Relaxed crystal structures

BiTe (P-3m1), relaxed in PBE:
{"group": "P-3m1", "cell": {"a": 4.48, "c": 25.07}, "sites": [["Bi", "2c", 0, 0, 0.1298], ["Bi", "2d", "1/3", "2/3", 0.292], ["Bi", "2d", "1/3", "2/3", 0.5333], ["Te", "2c", 0, 0, 0.3607], ["Te", "2d", "1/3", "2/3", 0.0621], ["Te", "2d", "1/3", "2/3", 0.7885]]}

Bi2Te3 (C2/m), relaxed in PBE:
{"group": "C2/m", "cell": {"a": 15.917, "b": 4.372, "c": 10.504, "beta": 95.34}, "sites": [["Bi", "4i", 0.9776, 0, 0.2109], ["Bi", "4i", 0.233, 0, 0.1886], ["Te", "4i", 0.8269, 0, 0.3575], ["Te", "4i", 0.4274, 0, 0.6412], ["Te", "4i", 0.3646, 0, 1.0054]]}

Bi8Te9 (R-3m), relaxed in PBE:
{"group": "R-3m", "cell": {"a": 4.47, "c": 107.333}, "sites": [["Te", "3a", 0, 0, 0], ["Bi", "6c", 0, 0, 0.3524], ["Te", "6c", 0, 0, 0.7016], ["Te", "6c", 0, 0, 0.0641], ["Bi", "6c", 0, 0, 0.4133], ["Te", "6c", 0, 0, 0.7657], ["Bi", "6c", 0, 0, 0.1179], ["Te", "6c", 0, 0, 0.4673], ["Bi", "6c", 0, 0, 0.8255]]}

BiTe (Fm-3m), relaxed in PBE:
{"group": "Fm-3m", "cell": {"a": 6.502}, "sites": [["Bi", "4a", 0, 0, 0], ["Te", "4b", 0.5, 0.5, 0.5]]}

Bi2Te3 (Fddd), relaxed in PBE:
{"group": "Fddd", "origin": 2, "cell": {"a": 15.093, "b": 7.256, "c": 27.661}, "sites": [["Bi", "16g", 0.125, 0.125, 0.0434], ["Bi", "16g", 0.125, 0.125, 0.4566], ["Te", "16e", 0.2732, 0.125, 0.125], ["Te", "32h", 0.2514, 0.4956, 0.4615]]}

Bi2Te3 (Fddd), relaxed in PBE:
{"group": "Fddd", "origin": 2, "cell": {"a": 12.698, "b": 9.007, "c": 26.965}, "sites": [["Bi", "16g", 0.125, 0.125, 0.0448], ["Bi", "16g", 0.125, 0.125, 0.3669], ["Te", "16f", 0.125, 0.3752, 0.125], ["Te", "32h", 0.125, 0.3769, 0.4583]]}

BiTe2 (P4/nmm), relaxed in PBE:
{"group": "P4/nmm", "origin": 2, "cell": {"a": 4.504, "c": 9.48}, "sites": [["Bi", "2c", 0.25, 0.25, 0.3008], ["Te", "2c", 0.25, 0.25, 0.6263], ["Te", "2a", 0.75, 0.25, 0]]}

Bi2Te3 (Pnma), relaxed in PBE:
{"group": "Pnma", "cell": {"a": 14.067, "b": 4.4, "c": 12.236}, "sites": [["Bi", "4c", 0.5277, 0.25, 0.1637], ["Bi", "4c", 0.6351, 0.75, 0.4574], ["Te", "4c", 0.6289, 0.75, 0.0384], ["Te", "4c", 0.7082, 0.25, 0.3043], ["Te", "4c", 0.4467, 0.75, 0.355]]}

Bi2Te3 (P-3m1), relaxed in PBE:
{"group": "P-3m1", "cell": {"a": 4.434, "c": 11.137}, "sites": [["Te", "1a", 0, 0, 0], ["Bi", "2d", "1/3", "2/3", 0.1851], ["Te", "2d", "1/3", "2/3", 0.6604]]}
